Relaxed structures: amorphous C95B5 at 3.399 g/cm³

A learned potential made each cell by melting and quenching, and DFT then relaxed it at 0 K.

A cell of the glass, at a fixed density (B4C93), relaxed in r2SCAN+rVV10:
97
Lattice="8.276 0 0 0 8.276 0 0 0 8.276" pbc="T T T"
C 5.082 0.445 0.049
C 5.96 1.663 0.079
C 3.573 3.028 0.162
C 8.098 0.2 0.292
C 3.578 0.536 0.414
C 8.019 2.886 0.367
C 2.649 5.267 0.518
C 7.252 6.231 0.678
B 4.843 6.523 0.722
C 6.886 3.663 0.83
C 1.721 1.643 0.872
C 1.347 5.949 0.943
C 1.021 2.882 1.012
C 7.064 7.668 1.085
C 5.569 7.877 1.138
C 1.897 7.37 1.162
C 1.033 0.359 1.285
B 5.633 2.252 1.475
C 4.157 2.851 1.512
C 3.626 5.096 1.647
C 4.481 4.131 2.002
C 3.538 0.498 2.075
C 4.035 6.326 2.131
C 6.755 3.41 2.161
C 0.73 5.218 2.197
C 7.547 5.857 2.165
C 0.995 3.584 2.312
C 2.883 7.379 2.308
C 4.949 0.178 2.439
C 7.577 7.411 2.462
C 0.441 0.248 2.689
C 3.41 2.213 2.666
C 5.538 1.429 2.872
C 5.719 4.107 2.888
C 7.997 2.997 2.957
C 7.994 1.484 3.207
C 6.409 5.385 3.151
C 2.242 3.124 3.25
C 4.958 6.135 3.287
C 6.707 0.921 3.506
C 1.404 5.636 3.473
C 2.137 6.949 3.566
C 5.214 7.51 3.701
C 6.812 7.74 3.698
C 4.556 2.193 3.79
C 1.136 8.027 3.922
C 2.492 4.558 3.956
C 5.377 3.414 4.226
C 3.916 5.379 4.267
C 7.841 3.601 4.376
C 1.866 2.319 4.512
C 7.311 5.079 4.455
C 1.89 0.798 4.622
C 0.282 5.894 4.612
C 7.138 1.467 4.692
C 3.096 6.603 4.692
C 8.106 7.327 4.688
C 6.7 2.838 4.904
C 4.16 7.61 4.867
C 3.302 0.495 5.04
C 4.085 1.695 5.157
C 0.869 3.178 5.195
C 4.913 4.6 5.175
C 1.839 4.331 5.351
C 6.344 5.21 5.641
C 2.959 2.532 5.705
C 7.397 0.767 5.891
C 1.114 5.46 5.867
C 2.181 0.495 6.077
C 2.351 6.414 6.077
C 7.632 7.64 6.142
C 4.727 7.196 6.219
C 4.996 1.373 6.263
C 2.848 3.884 6.309
C 6.784 2.933 6.379
C 4.147 4.545 6.451
B 6.202 6.556 6.499
C 0.82 2.525 6.597
C 2.194 1.757 6.74
C 7.764 1.829 6.761
C 6.972 4.363 6.763
C 3.745 6.05 6.757
C 4.935 0.162 6.904
C 1.853 7.621 6.905
C 5.544 2.44 7.084
C 0.192 4.928 7.118
C 0.34 7.485 7.372
C 4.784 3.65 7.54
C 0.723 3.586 7.677
B 2.439 3.977 7.956
C 6.082 4.419 8.03
C 0.23 6.094 8.128
C 3.522 6.356 8.134
C 7.488 1.523 8.157
C 2.828 1.706 8.177
C 6.039 5.881 8.206
C 2.739 7.601 8.222

A cell of the glass, at a fixed density (B6C95), relaxed in r2SCAN+rVV10:
101
Lattice="8.3831 0 0 0 8.3831 0 0 0 8.3831" pbc="T T T"
C 4.972 2.243 0.046
B 4.358 7.692 0.035
C 1.753 3.276 0.117
C 5.874 1.107 0.535
C 3.646 1.971 0.454
C 3.476 0.488 0.555
C 7.695 2.84 0.596
C 5.353 3.545 0.607
C 4.405 4.827 0.636
C 1.086 0.576 0.71
C 7.373 1.38 0.736
C 5.307 5.953 0.69
C 7.53 5.08 1.426
C 2.033 5.183 1.425
C 1.452 6.569 1.439
C 7.281 7.575 1.573
C 1.875 2.95 1.688
C 5.319 0.663 1.937
C 3.33 2.607 1.864
C 3.558 4.959 1.932
C 8.183 6.357 1.875
C 5.173 6.581 1.891
C 3.756 0.312 1.978
C 7.81 0.624 2.027
B 8.088 3.584 2.012
C 0.93 0.475 2.095
C 5.577 3.382 2.053
C 1.27 4.211 2.243
C 6.005 7.664 2.347
C 6.641 4.397 2.403
C 1.634 1.681 2.606
C 4.103 3.659 2.582
C 1.763 7.459 2.619
C 3.105 1.419 2.729
C 5.803 1.905 2.702
C 3.999 6.137 2.726
C 3.268 7.523 2.803
C 7.178 1.435 3.15
C 8.337 6.152 3.351
C 8.038 2.728 3.473
B 1.064 5.046 3.581
C 1.206 6.737 3.768
C 1.016 2.222 3.852
C 6.506 4.728 3.869
C 6.228 7.485 3.857
C 3.821 1.113 3.992
C 5.05 2.015 3.955
C 4.359 3.389 4.112
C 7.094 6.17 4.161
C 3.697 8 4.182
C 4.299 5.799 4.268
C 6.854 0.495 4.363
C 5.172 4.606 4.528
C 7.369 3.634 4.633
C 4.919 7.177 4.561
B 1.81 3.292 4.691
C 0.896 1.247 4.96
C 5.922 1.53 5.055
C 1.084 4.548 5.088
C 3.26 2.982 5.192
C 1.446 6.929 5.232
C 8.062 0.369 5.261
C 3.413 1.541 5.279
C 2.67 7.802 5.423
C 6.908 2.573 5.632
C 7.417 6.079 5.637
C 2.218 0.833 5.737
C 8.101 4.612 5.673
C 3.308 5.606 5.653
C 1.829 5.572 5.8
C 8.174 1.681 5.947
B 0.008 7.357 5.938
C 5.106 7.164 6.032
C 4.801 1.271 6.124
B 5.435 4.656 6.146
C 3.566 6.94 6.326
C 6.079 6.044 6.479
C 3.618 3.239 6.645
C 3.93 4.671 6.65
C 5.302 0.043 6.693
C 6.14 3.307 6.743
C 4.918 2.474 6.971
C 1.961 1.269 7.147
C 0.487 1.735 7.22
C 0.007 4.449 7.229
C 1.172 5.376 7.309
C 2.734 2.489 7.708
C 0.838 6.78 7.656
C 8.162 7.69 7.655
C 3.345 6.697 7.813
C 0.398 3.08 7.922
C 3.48 5.182 7.939
C 6.383 6.076 8.012
C 5.814 8.343 8.001
C 8.368 0.75 8.204
C 6.596 3.633 8.215
C 2.184 0.3 8.327
C 7.289 4.911 8.292
C 2.008 7.199 8.349
C 2.103 4.745 8.36
C 6.918 7.398 8.369

A cell of the glass, at a fixed density (B4C93), relaxed in r2SCAN+rVV10:
97
Lattice="8.276 0 0 0 8.276 0 0 0 8.276" pbc="T T T"
C 5.208 0.008 0.021
C 0.965 5.931 0.005
B 2.051 0.556 0.248
C 3.626 6.516 0.232
C 7.783 7.971 0.307
C 4.325 5.159 0.567
C 6.282 7.255 0.583
C 3.246 1.339 0.945
C 3.15 4.284 0.993
C 7.74 2.263 1.07
C 0.728 0.155 1.163
C 4.499 0.443 1.254
C 6.074 2.491 1.302
C 7.387 4.514 1.331
C 0.24 3.508 1.376
C 0.933 6.025 1.511
C 4.032 7.333 1.677
C 5.115 5.202 1.83
C 5.539 6.677 1.827
C 6.133 3.913 1.943
C 0.092 1.233 1.982
C 5.566 1.215 2.128
C 3.163 3.382 2.126
B 2.013 4.911 2.081
C 7.841 5.691 2.116
C 1.313 7.362 2.172
C 2.695 1.961 2.304
C 2.904 7.182 2.723
C 7.115 0.894 2.813
C 0.874 3.942 2.753
C 1.241 1.656 2.936
B 6.671 6.669 2.902
C 2.818 5.705 3.126
C 4.251 5.151 3.161
C 6.418 3.455 3.315
C 3.734 3.822 3.293
C 0.026 5.034 3.35
C 4.858 1.336 3.478
C 0.602 7.555 3.567
C 7.34 7.908 3.61
C 3.407 1.72 3.672
C 7.063 2.125 3.668
C 1.019 2.896 3.77
C 1.239 0.607 4.111
C 5.737 2.355 4.126
C 7.114 4.485 4.096
C 3.312 7.737 4.149
C 0.698 6.148 4.221
C 4.723 8.238 4.187
C 4.922 5.692 4.304
C 6.308 5.725 4.286
C 3.358 3.029 4.446
C 2.681 0.716 4.545
C 2.083 5.688 4.499
C 8.099 2.479 4.604
C 1.947 3.162 4.972
C 6.884 7.894 5.14
C 2.858 6.699 5.207
C 0.445 1.288 5.282
C 7.637 3.802 5.387
C 5.559 2.595 5.523
C 4.152 6.022 5.498
C 6.868 6.39 5.457
C 5.393 8.233 5.465
C 1.792 4.513 5.6
C 0.039 6.121 5.562
C 4.167 3.2 5.692
C 7.936 0.245 6.058
C 2.719 1.118 6.098
C 1.506 2.005 6.066
C 0.376 4.734 6.091
C 5.208 1.286 6.248
C 6.534 3.391 6.206
C 4.045 4.631 6.286
C 4.898 7.045 6.345
C 0.536 7.247 6.411
C 2.093 7.113 6.516
C 3.836 1.943 6.577
C 6.024 6.153 6.704
C 2.704 4.687 6.887
C 2.72 0.001 7.144
B 5.132 4.893 7.334
C 7.357 0.741 7.448
C 0.891 2.349 7.416
C 6.25 3.687 7.527
C 4.152 7.559 7.523
C 5.866 1.136 7.553
C 0.369 4.662 7.639
C 2.335 6.048 7.61
C 8.249 6.877 7.743
C 8.061 1.849 7.939
C 6.873 6.231 7.859
C 3.731 2.391 8.043
C 2.664 3.662 8.066
C 5.489 2.514 8.227
C 1.162 3.514 8.241
C 7.22 4.721 8.168

A cell of the glass, at a fixed density (B6C95), relaxed in r2SCAN+rVV10:
101
Lattice="8.3831 0 0 0 8.3831 0 0 0 8.3831" pbc="T T T"
C 5.079 7.576 0.333
C 7.629 3.898 0.373
C 7.711 0.33 0.524
C 5.664 1.805 0.474
C 6.196 4.183 0.48
C 6.352 6.809 0.482
C 3.488 0.82 0.664
C 7.157 1.648 0.684
C 1.618 7.752 0.651
C 1.441 1.95 0.913
C 1.868 4.16 0.901
C 0.808 6.476 0.919
C 4.901 0.645 0.977
C 3.283 3.564 0.987
C 4.059 6.847 1.039
B 0.776 0.56 1.171
C 6.05 5.489 1.212
C 2.87 1.998 1.308
C 2.953 7.83 1.282
C 1.631 5.435 1.458
C 7.108 7.726 1.467
B 5.849 2.987 1.635
C 1.151 3.157 1.746
C 8.141 3.565 1.746
C 4.639 5.707 1.895
C 8.145 6.749 1.932
C 7.318 2.32 2.052
C 3.892 4.285 2.241
C 7.163 5.61 2.378
C 4.968 0.658 2.511
B 6.404 0.215 2.736
C 0.663 0.455 2.717
C 1.93 5.53 2.744
C 2.804 1.902 2.827
C 7.874 4.431 2.832
C 2.841 7.845 2.818
C 4.897 3.378 2.877
C 1.81 3.067 3.071
C 0.398 7.365 3.122
C 8.092 1.567 3.204
C 4.3 1.935 3.225
C 5.018 6.542 3.216
C 2.062 0.647 3.269
C 2.671 4.442 3.291
C 1.883 6.799 3.405
C 4.305 7.882 3.374
C 6.535 6.353 3.472
C 7.04 0.909 4.045
C 0.579 2.574 3.96
C 8.043 3.757 4.199
C 5.365 4.131 4.23
C 7.708 7.01 4.172
C 5.598 5.623 4.294
C 4.597 1.622 4.669
C 2.949 4.915 4.74
C 1.822 0.546 4.781
C 6.537 3.376 4.829
C 2.367 6.605 4.838
C 4.369 0.015 4.864
C 6.109 1.884 4.877
C 7.587 8.27 5.003
C 1.371 1.921 5.131
C 0.34 4.601 5.249
C 8.292 6.071 5.186
C 4.243 4.158 5.307
C 2.325 2.831 5.404
C 2.979 8.11 5.38
C 1.885 4.206 5.536
C 0.669 8.18 5.472
C 3.786 2.627 5.585
C 1.105 6.738 5.643
C 5.761 6.061 5.743
C 5.364 7.62 5.984
C 6.641 0.068 6.275
C 6.342 1.529 6.342
C 6.88 3.614 6.314
C 7.188 5.975 6.286
C 7.824 4.63 6.48
C 4.856 4.961 6.528
B 0.636 1.795 6.638
C 7.514 2.347 6.706
C 0.592 0.247 6.867
C 2.96 8.265 6.88
C 2.347 4.285 7.023
C 3.945 2.206 7.052
C 1.424 6.501 7.091
C 2.614 5.661 7.231
C 3.903 5.966 7.184
C 5.731 3.856 7.34
B 4.424 7.44 7.257
C 5.377 2.261 7.42
C 7.636 8.177 7.444
C 1.702 7.848 7.549
C 3.399 0.987 7.558
C 7.404 6.73 7.626
B 3.447 3.464 7.806
C 0.073 4.664 7.82
C 1.308 3.903 7.94
C 0.973 2.463 7.989
C 0.293 6.079 8.004
C 7.835 2.541 8.151

A cell of the glass, at a fixed density (B4C94), relaxed in r2SCAN+rVV10:
98
Lattice="8.3044 0 0 0 8.3044 0 0 0 8.3044" pbc="T T T"
C 3.74 2.069 0.045
C 5.995 1.465 0.203
C 0.047 1.695 0.157
B 8.222 4.323 0.156
C 2.546 4.976 0.176
C 1.51 6.135 0.159
C 3.998 5.459 0.287
C 6.362 4.764 0.396
C 6.577 0.222 0.793
C 0.352 2.996 0.812
C 4.44 3.187 0.761
C 6.482 6.202 0.949
C 1.856 7.419 0.93
C 3.311 1.013 1.007
C 1.79 2.881 1.031
C 0.476 5.436 1.134
C 7.923 0.801 1.317
C 5.576 2.469 1.351
C 2.335 4.183 1.449
C 6.55 3.578 1.632
C 4.151 6.015 1.712
C 0.702 8.192 1.814
C 2.392 1.793 1.932
C 3.645 3.752 1.942
C 7.684 6.126 1.851
C 5.436 6.693 1.894
C 5.723 8.133 1.957
C 7.907 3.12 2.122
C 4.423 0.529 2.228
B 2.824 6.804 2.221
C 1.306 4.868 2.318
C 4.469 4.806 2.552
C 1.55 0.836 2.714
C 7.743 1.756 2.706
C 4.75 1.923 2.664
C 5.942 4.369 2.659
C 8.146 7.334 2.712
C 3.377 2.593 2.775
C 6.934 5.421 2.988
C 0.409 3.961 3.161
C 1.856 5.942 3.232
C 6.679 7.835 3.217
C 6.04 6.501 3.315
C 3.625 7.985 3.261
C 2.376 0.103 3.627
C 0.607 1.502 3.629
C 0.75 6.785 3.836
C 5.396 2.351 3.925
B 6.808 1.787 4.028
C 5.641 3.812 4.016
C 7.753 4.833 4.039
B 1.207 2.924 4.069
C 4.518 4.844 4.081
C 2.788 2.992 4.152
C 5.164 6.245 4.462
C 4.205 7.407 4.529
C 6.45 0.355 4.569
C 2.377 5.496 4.632
C 1.48 7.877 4.695
C 3.289 4.338 4.752
C 0.056 5.914 4.846
C 6.81 4.067 4.946
C 0.483 0.593 4.981
C 4.699 1.806 5.103
C 3.274 1.983 5.089
C 4.999 0.299 5.218
C 7.454 2.764 5.316
C 7.532 8.175 5.285
C 3.146 6.6 5.357
C 0.63 2.874 5.707
C 7.389 6.776 5.733
C 1.117 5.381 5.765
C 5.978 6.268 5.817
C 2.57 1.306 5.97
C 2.109 7.411 6.045
C 1.135 1.503 6.152
C 6.266 4.789 6.207
C 1.172 4.026 6.314
C 3.569 4.37 6.27
C 5.286 2.419 6.419
C 3.666 5.823 6.435
C 6.762 2.278 6.469
C 4.647 0.128 6.719
C 5.006 3.936 6.736
C 3.003 0.127 6.807
C 1.1 6.448 6.967
C 5.404 7.149 7.127
C 2.364 3.911 7.24
C 7.8 6.534 7.157
C 7.289 4.989 7.391
C 4.849 1.457 7.503
C 4.257 6.326 7.51
C 1.317 1.379 7.709
C 7.137 1.86 7.673
C 2.352 2.569 7.972
C 6.644 7.233 8.131
C 4.977 4.296 8.24
C 2.395 0.243 8.299

A cell of the glass, at a fixed density (B6C95), relaxed in r2SCAN+rVV10:
101
Lattice="8.3831 0 0 0 8.3831 0 0 0 8.3831" pbc="T T T"
C 1.874 6.998 0.02
C 3.489 0.668 0.057
C 4.016 5.631 0.094
C 8.173 0.106 0.249
C 6.894 6.403 0.198
C 0.339 2.369 0.266
C 1.62 4.622 0.28
B 3.826 2.999 0.435
C 2.132 0.752 0.722
C 5.212 3.608 0.727
C 6.509 2.889 0.79
C 5.826 0.064 0.901
C 4.406 0.406 1.239
C 2.111 7.737 1.288
C 3.963 5.999 1.619
C 0.729 2.406 1.707
C 1.528 4.898 1.665
C 8.085 0.008 1.76
C 3.248 2.56 1.784
C 6.635 6.355 1.802
C 2.01 1.702 1.857
C 6.966 3.809 1.852
C 3.563 7.515 1.909
C 6.71 2.094 1.989
C 5.614 4.256 2.093
B 0.631 6.127 2.107
C 6.655 7.849 2.107
C 0.921 7.596 2.206
C 4.317 1.516 2.27
C 2.902 5.135 2.344
C 5.327 5.693 2.312
B 8.013 1.452 2.413
C 0.889 3.73 2.384
C 7.715 5.706 2.715
C 3.14 3.658 2.791
C 7.942 4.172 2.799
C 5.66 2.004 2.928
C 1.996 1.123 3.286
C 5.482 3.433 3.393
B 3.557 1.009 3.526
C 1.835 3.538 3.525
C 3.647 7.813 3.455
C 1.304 8.104 3.535
C 2.675 5.669 3.748
C 6.194 8.078 3.684
C 4.131 3.586 3.877
C 5.17 5.915 3.864
C 6.241 1.185 4.093
C 7.819 1.299 4.059
C 2.394 7.123 4.086
C 4.887 7.4 4.115
C 1.629 2.259 4.222
C 7.586 6.02 4.174
C 7.884 3.777 4.323
C 1.75 4.73 4.443
C 4.049 5.081 4.357
C 7.313 7.453 4.549
C 0.127 8.346 4.507
C 3.982 2.177 4.627
C 6.407 3.875 4.606
C 0.165 2.425 4.674
C 6.312 5.398 4.738
C 0.257 5.082 4.835
C 5.36 1.729 5.303
C 2.684 2.19 5.312
C 2.04 7.149 5.616
C 4.458 7.727 5.618
C 2.51 4.654 5.805
C 4.028 5.047 5.837
C 5.979 3.059 5.895
C 0.773 8.006 5.896
C 6.931 7.326 6.078
C 3.073 8.015 6.095
C 0.216 2.33 6.16
C 6.141 6.03 6.179
C 5.067 0.655 6.341
C 2.638 1.04 6.253
C 2.529 3.237 6.349
C 0.325 5.536 6.317
C 4.7 6.393 6.339
C 1.844 5.733 6.492
C 8.268 7.01 6.622
C 1.12 0.928 6.69
C 4.793 3.886 6.687
C 7.288 2.925 6.769
C 1.221 3.138 6.809
C 6.236 8.374 7.044
C 3.833 1.417 7.192
B 7.804 4.46 7.172
C 3.713 2.962 7.255
C 6.538 5.291 7.625
B 3.189 7.733 7.649
C 4.454 6.802 7.75
C 0.837 3.659 8.039
C 5.222 4.601 7.993
C 2.337 5.655 7.967
C 7.256 2.245 8.124
C 8.375 7.12 8.113
C 6.885 0.766 8.185
C 0.929 1.011 8.203
C 5.772 7.422 8.185
